Relaxed surfaces of Zr3Fe5Co3Al (R3m)

Miller indices refer to the conventional cell with roughly a = 4.9 Å, c = 23.7 Å. A slab's termination, or an adsorbate's site, needn't be the most stable one. Unless it was free, the lattice is the bulk crystal's, which may come from another functional.

A (0001) slab (2 Al, 6 Co, 10 Fe and 6 Zr atoms, net moment 27 μB), relaxed in r2SCAN with the first 12 atoms held:
24
Lattice="4.9293 0 0 -2.4646 4.2689 0 0 0 29.4802" pbc="T T F"
Co 1.256 0.725 6.38
Co 3.673 0.725 6.38
Co 2.465 2.819 6.38
Zr 0 2.846 7.577
Fe 2.465 1.423 8.281
Zr 0 0 8.845
Fe 2.465 0.001 10.294
Fe 1.233 2.134 10.294
Fe 3.696 2.134 10.294
Al 0 0 11.806
Fe 0 2.846 12.304
Zr 2.465 1.423 12.734
Co 0 1.408 14.242
Co -1.245 3.565 14.242
Co 1.245 3.565 14.242
Zr 2.465 1.423 15.718
Fe 0 0 16.249
Zr 0 2.846 16.809
Fe 1.233 0.712 18.295
Fe 3.696 0.712 18.295
Fe 2.465 2.845 18.295
Al 0 2.846 19.72
Fe 2.465 1.423 20.223
Zr 0 0 20.693

A (0001) slab (2 Al, 6 Co, 10 Fe and 6 Zr atoms, net moment 26.9 μB), relaxed in r2SCAN with the first 12 atoms held:
24
Lattice="4.9293 0 0 -2.4646 4.2689 0 0 0 29.4802" pbc="T T F"
Zr 0 0 6.27
Fe 2.465 1.423 6.74
Al 0 2.846 7.227
Fe 1.232 0.711 8.672
Fe 3.697 0.711 8.672
Fe 2.465 2.846 8.672
Zr 0 2.846 10.123
Fe 0 0 10.746
Zr 2.465 1.423 11.249
Co 0 1.412 12.734
Co -1.242 3.563 12.734
Co 1.242 3.563 12.734
Zr 2.465 1.423 14.241
Fe 0 2.846 14.67
Al 0 0 15.189
Fe -1.23 2.136 16.682
Fe 1.23 2.136 16.682
Fe 0 4.266 16.682
Zr 0 0 18.137
Fe 2.465 1.423 18.696
Zr 0 2.846 19.402
Co 1.256 0.725 20.598
Co 3.673 0.725 20.598
Co 2.465 2.818 20.598

A (0001) slab with O added as an adsorbate (6 Al, 18 Co, 30 Fe, 1 O and 18 Zr atoms, net moment 80.9 μB), relaxed in r2SCAN with the first 36 atoms held:
73
Lattice="0 8.5377 0 -7.3939 4.2689 0 0 0 29.4802" pbc="T T F"
Co -1.256 0.725 6.38
Co -2.465 2.819 6.38
Co -6.138 4.994 6.38
Co -3.72 4.994 6.38
Co -1.209 4.994 6.38
Co -4.929 7.088 6.38
Co 0 7.088 6.38
Co -6.185 9.263 6.38
Co -3.673 9.263 6.38
Zr -4.929 2.846 7.577
Zr 0 2.846 7.577
Zr -2.465 7.115 7.577
Fe -2.465 1.423 8.281
Fe -4.929 5.692 8.281
Fe 0 5.692 8.281
Zr 0 0 8.845
Zr -2.465 4.269 8.845
Zr -4.929 8.538 8.845
Fe -3.696 2.134 10.294
Fe -1.233 2.134 10.294
Fe -4.929 4.27 10.294
Fe 0 4.27 10.294
Fe -6.161 6.403 10.294
Fe -3.698 6.403 10.294
Fe -1.231 6.403 10.294
Fe -2.465 8.539 10.294
Fe -6.162 10.672 10.294
Al 0 0 11.806
Al -2.465 4.269 11.806
Al -4.929 8.538 11.806
Fe -4.929 2.846 12.304
Fe 0 2.846 12.304
Fe -2.465 7.115 12.304
Zr -2.465 1.423 12.734
Zr -4.929 5.692 12.734
Zr 0 5.692 12.734
Co -6.175 3.566 14.247
Co -3.686 3.565 14.246
Co -1.244 3.567 14.241
Co -7.392 5.678 14.242
Co -2.464 5.677 14.247
Co -6.15 7.833 14.24
Co -3.709 7.832 14.241
Co -1.22 7.832 14.245
Co -4.931 9.948 14.241
Zr -4.926 5.696 15.73
Zr -7.389 9.962 15.73
Zr -2.471 9.958 15.709
Fe -7.387 4.268 16.247
Fe -2.462 4.276 16.247
Fe -4.933 8.536 16.236
Zr -0.006 2.843 16.812
Zr -4.935 2.858 16.828
Zr -2.458 7.106 16.827
Fe -2.485 2.839 18.26
Fe -6.172 5.015 18.332
Fe -3.672 4.983 18.332
Fe -1.209 4.957 18.333
Fe -4.904 7.122 18.293
Fe -3.705 9.246 18.258
Fe -1.25 9.237 18.259
Fe -6.144 9.27 18.293
Fe -7.382 11.406 18.332
Al -7.23 7.21 19.71
Al -4.916 2.91 19.759
Al -2.405 7.1 19.757
Fe -2.559 9.909 20.172
Fe -4.888 5.73 20.256
Fe -7.343 9.981 20.257
Zr -0.067 0.272 20.728
Zr -2.264 4.075 20.728
Zr -4.847 8.59 20.714
O -1.048 2.243 21.087

A (0001) slab (6 Al, 18 Co, 30 Fe and 18 Zr atoms, net moment 81.3 μB), relaxed in r2SCAN with the first 36 atoms held:
72
Lattice="0 8.5377 0 -7.3939 4.2689 0 0 0 29.4802" pbc="T T F"
Co -1.256 0.725 6.38
Co -2.465 2.819 6.38
Co -6.138 4.994 6.38
Co -3.72 4.994 6.38
Co -1.209 4.994 6.38
Co -4.929 7.088 6.38
Co 0 7.088 6.38
Co -6.185 9.263 6.38
Co -3.673 9.263 6.38
Zr -4.929 2.846 7.577
Zr 0 2.846 7.577
Zr -2.465 7.115 7.577
Fe -2.465 1.423 8.281
Fe -4.929 5.692 8.281
Fe 0 5.692 8.281
Zr 0 0 8.845
Zr -2.465 4.269 8.845
Zr -4.929 8.538 8.845
Fe -3.696 2.134 10.294
Fe -1.233 2.134 10.294
Fe -4.929 4.27 10.294
Fe 0 4.27 10.294
Fe -6.161 6.403 10.294
Fe -3.698 6.403 10.294
Fe -1.231 6.403 10.294
Fe -2.465 8.539 10.294
Fe -6.162 10.672 10.294
Al 0 0 11.806
Al -2.465 4.269 11.806
Al -4.929 8.538 11.806
Fe -4.929 2.846 12.304
Fe 0 2.846 12.304
Fe -2.465 7.115 12.304
Zr -2.465 1.423 12.734
Zr -4.929 5.692 12.734
Zr 0 5.692 12.734
Co -6.172 3.564 14.243
Co -3.682 3.564 14.243
Co -1.243 3.565 14.244
Co -7.392 5.678 14.244
Co -2.464 5.678 14.243
Co -6.147 7.834 14.243
Co -3.708 7.834 14.244
Co -1.219 7.835 14.243
Co -4.927 9.947 14.244
Zr -2.457 1.426 15.725
Zr -4.927 5.693 15.722
Zr -7.391 9.96 15.722
Fe -7.389 4.269 16.252
Fe -2.461 4.271 16.252
Fe -4.924 8.54 16.252
Zr -4.923 2.846 16.81
Zr -7.387 7.117 16.814
Zr -2.46 7.118 16.809
Fe -1.23 0.713 18.298
Fe -2.461 2.845 18.298
Fe -6.156 4.983 18.3
Fe -3.693 4.983 18.299
Fe -1.226 4.981 18.301
Fe -4.926 7.116 18.302
Fe -6.158 9.249 18.302
Fe -3.691 9.252 18.297
Fe -7.389 11.383 18.299
Al -4.921 2.851 19.713
Al -7.392 7.114 19.728
Al -2.454 7.118 19.713
Fe -4.922 5.697 20.226
Fe -7.385 9.962 20.226
Fe -2.465 9.959 20.23
Zr -7.381 4.267 20.698
Zr -2.458 4.278 20.698
Zr -4.918 8.542 20.699

A (11-26) slab (5 Al, 15 Co, 25 Fe and 15 Zr atoms, net moment 72 μB), relaxed in r2SCAN with the first 22 atoms held:
60
Lattice="8.5377 0 0 2.8459 9.3939 0 0 0 24.762" pbc="T T F"
Co 9.255 6.173 10.639
Fe 9.961 8.506 10.641
Fe 3.557 1.511 10.671
Fe 7.826 1.51 10.672
Fe 8.538 3.868 10.677
Co 4.986 6.163 10.655
Zr 2.846 4.233 10.902
Zr 4.269 9.037 10.968
Fe 5.693 0.863 11.72
Co 7.104 5.521 11.696
Al 1.423 2.15 12.513
Zr 2.846 6.785 12.475
Co 4.986 4.88 12.737
Fe 5.692 7.213 12.739
Fe 3.557 0.216 12.77
Fe 7.826 0.217 12.769
Fe 4.269 2.575 12.775
Co 9.255 4.87 12.753
Zr 7.115 2.94 13
Zr 8.538 7.743 13.066
Co 2.835 4.228 13.794
Fe 4.27 8.964 13.818
Fe 5.699 3.439 7.626
Co 7.196 8.143 7.797
Zr 2.889 9.199 8.227
Fe 7.842 2.808 8.545
Al 9.965 4.748 8.494
Fe 2.841 0.437 8.575
Fe 3.571 2.863 8.609
Fe 4.267 5.195 8.601
Co 9.261 7.418 8.572
Co 4.991 7.598 8.652
Zr 5.695 0.939 8.809
Zr 7.095 5.478 8.82
Fe 1.411 2.145 9.585
Co 2.823 6.822 9.566
Al 5.697 3.407 10.447
Zr 7.126 8.075 10.385
Al 5.71 0.859 14.586
Zr 7.124 5.501 14.573
Co 4.995 3.596 14.819
Fe 8.552 1.296 14.855
Co 9.28 3.598 14.855
Fe 9.957 5.911 14.903
Fe 6.397 8.31 14.906
Fe 10.654 8.333 14.912
Zr 2.876 1.674 15.04
Zr 4.25 6.414 15.183
Co 7.161 2.97 15.887
Fe 8.532 7.688 15.98
Al 4.232 9.018 16.535
Zr 2.883 4.137 16.745
Co 5.025 2.236 16.761
Co 0.914 2.254 16.838
Fe 5.738 4.565 16.849
Fe 4.261 0.057 16.903
Fe 2.197 6.986 16.922
Fe 6.354 6.968 16.952
Zr 7.153 0.586 17.11
Zr 8.509 4.999 17.239

A (10-11) slab (3 Al, 9 Co, 15 Fe and 9 Zr atoms, net moment 41.9 μB), relaxed in r2SCAN with the first 12 atoms held:
36
Lattice="4.9293 0 0 -2.4646 8.1223 0 0 0 26.8109" pbc="T T F"
Fe 0 0.09 11.703
Zr 2.465 3.713 12.503
Co 0 2.254 12.774
Fe -1.231 6.358 12.756
Fe 1.231 6.358 12.756
Zr 2.465 0.762 13.029
Fe 0 4.458 13.816
Al 0 0.098 14.592
Co 1.223 2.625 14.86
Co 3.706 2.625 14.86
Fe 0 6.732 14.856
Zr 2.465 5.32 15.108
Fe 0 7.496 7.619
Zr 0 3.034 8.217
Co 2.465 1.463 8.576
Fe -1.198 5.614 8.615
Fe 1.198 5.614 8.615
Zr 0 0.017 8.893
Fe 2.465 3.691 9.549
Al 0 7.46 10.445
Co 1.23 1.883 10.62
Co 3.7 1.883 10.62
Fe 2.465 5.982 10.644
Zr 0 4.536 10.907
Fe 2.465 0.832 15.87
Zr 0 4.478 16.728
Co 2.465 2.989 16.958
Fe -1.23 7.096 16.994
Fe 1.23 7.096 16.994
Zr 0 1.52 17.186
Fe 2.465 5.216 18.096
Al 2.465 0.824 18.613
Co 1.182 3.42 18.924
Co 3.748 3.42 18.924
Fe 2.465 7.582 18.98
Zr 0 6.062 19.343

A (1 0 -1 10) slab (5 Al, 15 Co, 25 Fe and 15 Zr atoms, net moment 70.8 μB), relaxed in r2SCAN with the first 18 atoms held:
60
Lattice="4.9293 0 0 0 16.3226 0 0 0 25.503" pbc="T T F"
Zr 2.465 11.103 10.842
Zr 0 2.881 10.951
Co 0 7.353 11.729
Fe 2.465 15.526 11.683
Al 2.465 3.666 12.457
Zr 0 11.792 12.521
Fe 1.231 1.066 12.729
Fe 3.698 1.066 12.729
Fe 0 5.151 12.72
Co 1.223 9.199 12.766
Co 3.706 9.199 12.766
Fe 2.465 13.279 12.779
Zr 0 14.825 12.933
Zr 2.465 6.602 13.043
Fe 0 2.925 13.774
Co 2.465 11.074 13.82
Al 0 7.388 14.549
Zr 2.465 15.514 14.612
Fe 2.465 8.047 7.591
Zr 0 4.274 8.274
Fe 1.261 9.962 8.55
Fe 3.668 9.962 8.55
Al 2.465 12.624 8.452
Fe 2.465 5.832 8.58
Fe 0 14.028 8.616
Co 1.184 1.774 8.735
Co 3.745 1.774 8.735
Zr 0 7.346 8.748
Zr 2.465 15.567 8.83
Co 2.465 3.645 9.558
Fe 0 11.822 9.557
Zr 2.465 8.052 10.433
Al 0 16.247 10.379
Fe 2.465 1.407 10.647
Co 1.227 5.444 10.646
Co 3.703 5.444 10.646
Fe 1.229 13.715 10.62
Fe 3.7 13.715 10.62
Fe 0 9.557 10.658
Fe 1.218 4.821 14.848
Fe 3.712 4.821 14.848
Fe 2.465 8.881 14.817
Fe 0 0.684 14.851
Co 1.245 12.91 14.875
Co 3.685 12.91 14.875
Zr 2.465 2.26 15.041
Zr 0 10.303 15.097
Fe 2.465 6.688 15.898
Co 0 14.721 16
Al 2.465 11.113 16.501
Co 1.258 0.275 16.83
Co 3.671 0.275 16.83
Zr 0 2.891 16.804
Fe 0 12.501 16.824
Fe 2.465 4.431 16.94
Fe 1.207 8.57 16.88
Fe 3.722 8.57 16.88
Zr 0 6.032 17.154
Zr 2.465 13.995 17.18
Co 2.465 2.207 17.674

A (01-12) slab (3 Al, 9 Co, 15 Fe and 9 Zr atoms, net moment 43 μB), relaxed in r2SCAN with the first 12 atoms held:
36
Lattice="4.9293 0 0 0 8.488 0 0 0 25.5818" pbc="T T F"
Fe 0 1.403 11.523
Fe 1.231 3.579 11.543
Fe 3.698 3.579 11.543
Fe 2.465 5.712 11.546
Co 1.223 7.782 11.522
Co 3.706 7.782 11.522
Zr 0 5.639 13.03
Zr 2.465 1.513 13.072
Co 2.465 7.061 13.548
Fe 0 2.864 13.552
Zr 0 8.463 14.036
Al 2.465 4.288 14.06
Fe 2.465 2.835 7.475
Fe 1.217 5.032 7.574
Fe 3.713 5.032 7.574
Fe 0 7.179 7.59
Co 1.236 0.797 7.673
Co 3.693 0.797 7.673
Zr 0 2.927 8.9
Zr 2.465 7.052 9.006
Fe 2.465 4.301 9.506
Co 0 8.459 9.566
Zr 2.465 1.429 10.028
Al 0 5.671 10.065
Fe 0 4.3 15.543
Fe 1.238 2.142 15.556
Fe 3.692 2.142 15.556
Co 1.252 6.364 15.568
Co 3.677 6.364 15.568
Fe 2.465 8.459 15.569
Zr 2.465 4.216 16.998
Zr 0 0.082 17.095
Fe 2.465 1.438 17.59
Co 0 5.587 17.554
Al 0 2.913 17.816
Zr 2.465 7.037 17.989

A (11-26) slab (5 Al, 15 Co, 25 Fe and 15 Zr atoms, net moment 71.5 μB), relaxed in r2SCAN with the first 22 atoms held:
60
Lattice="8.5377 0 0 2.8459 9.3939 0 0 0 24.7356" pbc="T T F"
Fe 5.693 3.45 10.941
Co 7.104 8.108 10.917
Al 9.961 4.737 11.734
Zr 2.846 9.371 11.696
Fe 2.846 0.406 11.96
Fe 3.557 2.803 11.991
Fe 7.826 2.804 11.99
Fe 4.269 5.161 11.996
Co 4.986 7.466 11.958
Co 9.255 7.456 11.974
Zr 7.115 5.526 12.221
Zr 5.692 0.936 12.287
Fe 1.424 2.157 13.039
Co 2.835 6.814 13.015
Al 5.692 3.443 13.832
Zr 7.115 8.078 13.794
Fe 3.557 1.511 14.088
Fe 7.826 1.51 14.089
Fe 8.538 3.868 14.094
Co 4.986 6.163 14.072
Co 9.255 6.173 14.056
Fe 9.961 8.506 14.058
Zr 8.556 2.429 7.485
Al 9.945 7.304 7.732
Fe 2.834 3.011 7.811
Fe 7.849 5.354 7.812
Fe 4.191 7.833 7.846
Co 6.316 0.619 7.886
Co 2.124 0.768 7.927
Fe 3.52 5.466 7.858
Zr 5.686 3.567 8.027
Zr 7.104 8.056 8.095
Co 8.498 0.015 8.81
Fe 9.945 4.734 8.802
Zr 4.275 1.285 9.586
Al 5.691 5.995 9.689
Fe 7.096 1.718 9.826
Fe 7.803 4.085 9.836
Fe 3.584 4.116 9.857
Fe 8.519 6.437 9.913
Co 4.985 8.713 9.873
Co 9.24 8.75 9.883
Zr 1.41 2.221 10.185
Zr 2.864 6.811 10.166
Zr 2.85 4.262 14.278
Zr 4.262 9.025 14.384
Co 7.119 5.524 15.147
Fe 5.7 0.866 15.151
Al 1.414 2.167 15.878
Zr 2.903 6.782 15.994
Fe 4.248 2.575 16.123
Co 4.963 4.827 16.09
Co 9.246 4.886 16.143
Fe 3.568 0.145 16.159
Fe 7.839 0.23 16.159
Fe 5.681 7.196 16.157
Zr 7.078 3.145 16.393
Zr 8.484 7.551 16.475
Co 2.781 4.263 16.924
Fe 4.269 8.996 17.099

A (11-23) slab (5 Al, 15 Co, 25 Fe and 15 Zr atoms, net moment 70.9 μB), relaxed in r2SCAN with the first 24 atoms held:
60
Lattice="8.488 0 0 1.4313 8.4169 0 0 0 26.3308" pbc="T T F"
Co 8.492 2.159 11.042
Fe 5.011 6.364 11.047
Co 9.213 6.366 11.024
Al 5.719 1.914 11.492
Fe 7.143 7.446 11.639
Zr 7.07 4.571 11.765
Fe 3.579 0.113 12.225
Co 7.782 0.131 12.211
Fe 4.296 4.322 12.223
Zr 1.406 4.091 12.648
Fe 1.403 1.205 12.796
Zr 2.944 6.716 12.979
Fe 3.579 2.277 13.402
Co 7.782 2.28 13.379
Co 8.492 6.489 13.397
Al 5.719 6.244 13.847
Fe 5.712 3.359 13.994
Zr 5.639 0.484 14.12
Fe 2.864 0.235 14.579
Fe 3.579 4.444 14.58
Co 7.782 4.461 14.566
Zr 8.463 0.004 15.003
Fe 1.403 5.535 15.151
Zr 1.513 2.629 15.335
Fe 5.637 4.095 7.579
Fe 6.457 8.207 7.624
Co 2.242 8.199 7.825
Zr 2.677 3.818 7.909
Fe 2.883 0.942 8.107
Zr 4.371 6.478 8.25
Co 0.89 2.009 8.746
Fe 4.972 2.044 8.689
Co 1.422 6.208 8.677
Al 7.178 5.948 9.159
Fe 7.187 3.119 9.259
Zr 7.064 0.242 9.399
Co 0.749 4.232 9.812
Fe 5.018 4.2 9.822
Fe 5.743 8.4 9.861
Zr 2.851 8.167 10.318
Fe 2.855 5.279 10.414
Zr 2.937 2.406 10.627
Co 7.096 2.398 15.722
Fe 3.551 6.624 15.736
Co 7.792 6.591 15.754
Al 4.283 2.137 16.134
Fe 5.709 7.694 16.297
Zr 5.659 4.769 16.393
Co 6.408 0.34 16.908
Fe 2.13 0.348 17.001
Fe 2.815 4.634 17
Fe 8.446 1.474 17.504
Zr 8.468 4.288 17.455
Zr 1.466 7.053 17.759
Co 6.247 2.505 17.923
Fe 2.231 2.489 18.042
Co 7.01 6.626 17.975
Al 4.378 6.519 18.249
Zr 4.406 0.689 18.642
Fe 4.35 3.616 18.56

A (01-18) slab (5 Al, 15 Co, 25 Fe and 15 Zr atoms, net moment 69.1 μB), relaxed in r2SCAN with the first 24 atoms held:
60
Lattice="4.9293 0 0 0 13.9117 0 0 0 26.1431" pbc="T T F"
Co 1.223 2.507 11.187
Co 3.706 2.507 11.187
Zr 2.465 5.103 11.178
Fe 1.233 9.485 11.228
Fe 3.696 9.485 11.228
Al 2.465 12.101 11.238
Zr 0 13.798 11.179
Zr 0 6.914 11.282
Co 2.465 0.747 12.424
Fe 0 4.228 12.408
Fe 2.465 7.74 12.454
Fe 0 11.223 12.464
Zr 0 1.61 13.632
Zr 2.465 10.305 13.633
Co 1.242 12.926 13.641
Co 3.687 12.926 13.641
Zr 2.465 3.421 13.735
Fe 1.231 5.992 13.682
Fe 3.698 5.992 13.682
Al 0 8.607 13.692
Fe 2.465 0.734 14.861
Fe 0 4.246 14.908
Fe 2.465 7.73 14.918
Co 0 11.166 14.877
Fe 2.465 0.851 7.62
Fe 0 11.196 7.608
Fe 0 4.295 7.673
Co 2.465 7.628 7.67
Zr 0 8.482 8.633
Al 0 1.609 8.754
Zr 2.465 3.354 8.762
Co 1.232 5.978 8.767
Co 3.697 5.978 8.767
Zr 2.465 10.429 8.788
Fe 1.225 13.002 8.768
Fe 3.704 13.002 8.768
Fe 2.465 0.801 9.99
Co 0 4.19 9.961
Fe 2.465 7.756 9.954
Fe 0 11.226 9.982
Fe 1.247 2.519 16.133
Fe 3.682 2.519 16.133
Al 2.465 5.123 16.095
Zr 0 6.843 16.052
Co 1.215 9.432 16.15
Co 3.714 9.432 16.15
Zr 2.465 11.996 16.103
Zr 0 13.787 16.135
Fe 2.465 0.814 17.39
Fe 0 4.188 17.389
Co 2.465 7.761 17.436
Fe 0 11.108 17.432
Al 0 1.656 18.317
Co 1.191 5.988 18.267
Co 3.739 5.988 18.267
Zr 2.465 3.476 18.518
Fe 1.233 12.971 18.509
Fe 3.697 12.971 18.509
Zr 0 8.436 18.637
Zr 2.465 10.338 18.63

A (01-15) slab (4 Al, 12 Co, 20 Fe and 12 Zr atoms, net moment 55.8 μB), relaxed in r2SCAN with the first 18 atoms held:
48
Lattice="4.9293 0 0 2.4646 10.7036 0 0 0 27.5941" pbc="T T F"
Co 1.223 4.755 11.445
Co 3.706 4.755 11.445
Fe 2.465 10.138 11.479
Zr 4.929 2.202 12.038
Fe 4.929 6.709 12.238
Al 2.465 0.563 12.484
Co 2.465 3.325 13.052
Fe 3.698 8.718 13.074
Fe 6.161 8.718 13.074
Zr 2.465 6.228 13.716
Fe 2.465 10.693 13.879
Zr 4.929 4.441 14.03
Co 1.242 1.917 14.634
Co 3.687 1.917 14.634
Fe 4.929 7.3 14.668
Zr 4.929 10.068 15.227
Fe 2.465 3.871 15.428
Al 2.465 8.429 15.673
Fe 4.929 5.752 7.64
Zr 4.929 9.928 7.696
Fe 2.465 2.287 8.316
Co 3.667 7.66 8.347
Co 6.191 7.66 8.347
Zr 2.465 5.014 8.893
Fe 2.465 9.584 9.042
Al 4.929 3.291 9.265
Fe 1.227 0.86 9.8
Fe 3.702 0.86 9.8
Co 4.929 6.103 9.871
Zr 4.929 9.064 10.537
Fe 2.465 2.815 10.67
Zr 2.465 7.275 10.855
Co 4.929 0.471 16.223
Fe 3.682 5.902 16.276
Fe 6.176 5.902 16.276
Zr 4.929 3.391 16.91
Fe 4.929 7.874 17.032
Zr 2.465 1.609 17.2
Co 3.67 9.773 17.829
Co 6.188 9.773 17.829
Fe 2.465 4.505 17.91
Zr 2.465 7.339 18.47
Fe 4.929 1.007 18.62
Al 4.929 5.638 18.68
Co 4.929 8.243 19.303
Fe 1.249 2.942 19.394
Fe 3.68 2.942 19.394
Zr 2.465 0.207 19.84

A (01-18) slab (5 Al, 15 Co, 25 Fe and 15 Zr atoms, net moment 70.8 μB), relaxed in r2SCAN with the first 16 atoms held:
60
Lattice="4.9293 0 0 0 13.9117 0 0 0 27.316" pbc="T T F"
Co 2.465 0.747 12.424
Fe 0 4.228 12.408
Fe 2.465 7.74 12.454
Fe 0 11.223 12.464
Zr 0 1.61 13.632
Zr 2.465 10.305 13.633
Co 1.242 12.926 13.641
Co 3.687 12.926 13.641
Zr 2.465 3.421 13.735
Fe 1.231 5.992 13.682
Fe 3.698 5.992 13.682
Al 0 8.607 13.692
Fe 2.465 0.734 14.861
Fe 0 4.246 14.908
Fe 2.465 7.73 14.918
Co 0 11.166 14.877
Fe 0 11.222 7.607
Fe 0 4.266 7.692
Co 2.465 7.617 7.67
Zr 0 8.491 8.621
Zr 2.465 3.311 8.72
Co 1.243 5.952 8.778
Co 3.686 5.952 8.778
Zr 2.465 10.439 8.783
Fe 1.241 13.036 8.774
Fe 3.688 13.036 8.774
Al 0 1.677 8.942
Fe 2.465 7.758 9.95
Fe 2.465 0.826 9.999
Co 0 4.206 9.982
Fe 0 11.269 9.967
Co 1.239 2.514 11.201
Co 3.691 2.514 11.201
Zr 2.465 5.094 11.191
Fe 1.232 9.505 11.199
Fe 3.697 9.505 11.199
Al 2.465 12.083 11.23
Zr 0 13.788 11.202
Zr 0 6.93 11.276
Fe 1.247 2.519 16.137
Fe 3.682 2.519 16.137
Al 2.465 5.123 16.099
Zr 0 6.829 16.06
Co 1.22 9.428 16.139
Co 3.709 9.428 16.139
Zr 2.465 12.023 16.096
Zr 0 13.809 16.136
Fe 0 11.154 17.346
Fe 2.465 0.798 17.4
Fe 0 4.182 17.387
Co 2.465 7.746 17.452
Al 0 1.656 18.332
Co 1.182 5.98 18.284
Co 3.747 5.98 18.284
Zr 2.465 3.463 18.521
Zr 0 8.489 18.607
Fe 1.222 12.986 18.578
Fe 3.707 12.986 18.578
Zr 2.465 10.39 18.659
Fe 0 11.141 19.752

A (11-20) slab (5 Al, 15 Co, 25 Fe and 15 Zr atoms, net moment 71.4 μB), relaxed in r2SCAN:
60
Lattice="8.488 0 0 -2.8626 8.0435 0 0 0 27.3421" pbc="T T F"
Fe 3.631 6.663 7.613
Co -0.632 6.651 7.707
Zr 4.412 0.188 8.638
Zr 1.478 5.104 8.696
Fe 2.817 2.566 8.781
Zr 7.02 3.958 8.796
Fe 4.274 4.562 8.802
Fe 5.712 6.554 8.847
Co 1.423 0.549 8.86
Al 7.232 0.926 8.933
Co 0.673 2.54 9.848
Fe 4.99 2.528 9.912
Co -0.674 6.494 9.97
Fe 3.57 6.559 9.973
Fe 5.695 0.525 11.202
Zr 2.858 0.995 11.17
Fe 7.132 2.531 11.197
Zr 2.903 4.053 11.199
Co -0.008 4.512 11.164
Al 5.708 5.021 11.228
Fe 1.404 6.536 11.173
Zr -2.832 8.025 11.304
Co 0.717 2.499 12.439
Fe 5.002 2.525 12.439
Co -0.695 6.507 12.428
Fe 3.553 6.55 12.445
Zr 4.347 0.027 13.671
Co 1.449 0.497 13.671
Al 7.104 1.035 13.671
Fe 2.825 2.503 13.671
Zr 7.055 4.009 13.671
Fe 4.277 4.536 13.671
Zr 1.389 5.008 13.671
Fe 5.717 6.525 13.671
Co 0.717 2.499 14.903
Fe 5.002 2.525 14.903
Co -0.695 6.507 14.914
Fe 3.553 6.55 14.897
Zr -2.832 8.025 16.038
Fe 5.695 0.525 16.14
Fe 7.132 2.531 16.145
Zr 2.903 4.053 16.143
Al 5.708 5.021 16.114
Zr 2.858 0.995 16.172
Co -0.008 4.512 16.178
Fe 1.404 6.536 16.169
Fe 4.99 2.528 17.43
Co -0.674 6.494 17.372
Fe 3.57 6.559 17.369
Co 0.673 2.54 17.494
Al 7.232 0.926 18.409
Co 1.423 0.549 18.482
Zr 7.02 3.958 18.546
Fe 4.274 4.562 18.54
Fe 5.712 6.554 18.496
Fe 2.817 2.566 18.562
Zr 1.478 5.104 18.646
Zr 4.412 0.188 18.704
Co -0.632 6.651 19.635
Fe 3.631 6.663 19.729

A (1 0 -1 10) slab (5 Al, 15 Co, 25 Fe and 15 Zr atoms, net moment 71.5 μB), relaxed in r2SCAN with the first 22 atoms held:
60
Lattice="4.9293 0 0 0 16.3226 0 0 0 24.7254" pbc="T T F"
Fe 2.465 1.43 10.628
Fe 1.233 13.667 10.638
Fe 3.696 13.667 10.638
Co 1.242 5.478 10.675
Co 3.687 5.478 10.675
Fe 0 9.557 10.688
Zr 2.465 11.103 10.842
Zr 0 2.881 10.951
Co 0 7.353 11.729
Fe 2.465 15.526 11.683
Al 2.465 3.666 12.457
Zr 0 11.792 12.521
Fe 1.231 1.066 12.729
Fe 3.698 1.066 12.729
Fe 0 5.151 12.72
Co 1.223 9.199 12.766
Co 3.706 9.199 12.766
Fe 2.465 13.279 12.779
Zr 0 14.825 12.933
Zr 2.465 6.602 13.043
Fe 0 2.925 13.774
Co 2.465 11.074 13.82
Fe 2.465 8.042 7.604
Co 0 16.264 7.825
Zr 0 4.203 8.25
Al 2.465 12.6 8.455
Fe 0 14.034 8.525
Co 1.231 1.8 8.647
Co 3.698 1.8 8.647
Fe 2.465 5.831 8.595
Fe 1.258 9.956 8.561
Fe 3.671 9.956 8.561
Zr 0 7.326 8.764
Zr 2.465 15.576 8.8
Co 2.465 3.664 9.562
Fe 0 11.795 9.582
Zr 2.465 8.062 10.437
Al 0 16.249 10.401
Al 0 7.348 14.543
Zr 2.465 15.527 14.614
Fe 1.214 4.81 14.848
Fe 3.715 4.81 14.848
Fe 2.465 8.868 14.82
Fe 0 0.681 14.869
Co 1.245 12.91 14.877
Co 3.685 12.91 14.877
Zr 2.465 2.269 15.042
Zr 0 10.285 15.089
Fe 2.465 6.676 15.905
Co 0 14.733 15.985
Al 2.465 11.096 16.491
Zr 0 2.919 16.743
Co 1.29 0.294 16.77
Co 3.64 0.294 16.77
Fe 0 12.49 16.813
Fe 2.465 4.422 16.921
Fe 1.209 8.563 16.879
Fe 3.72 8.563 16.879
Zr 0 6.012 17.146
Zr 2.465 13.957 17.148
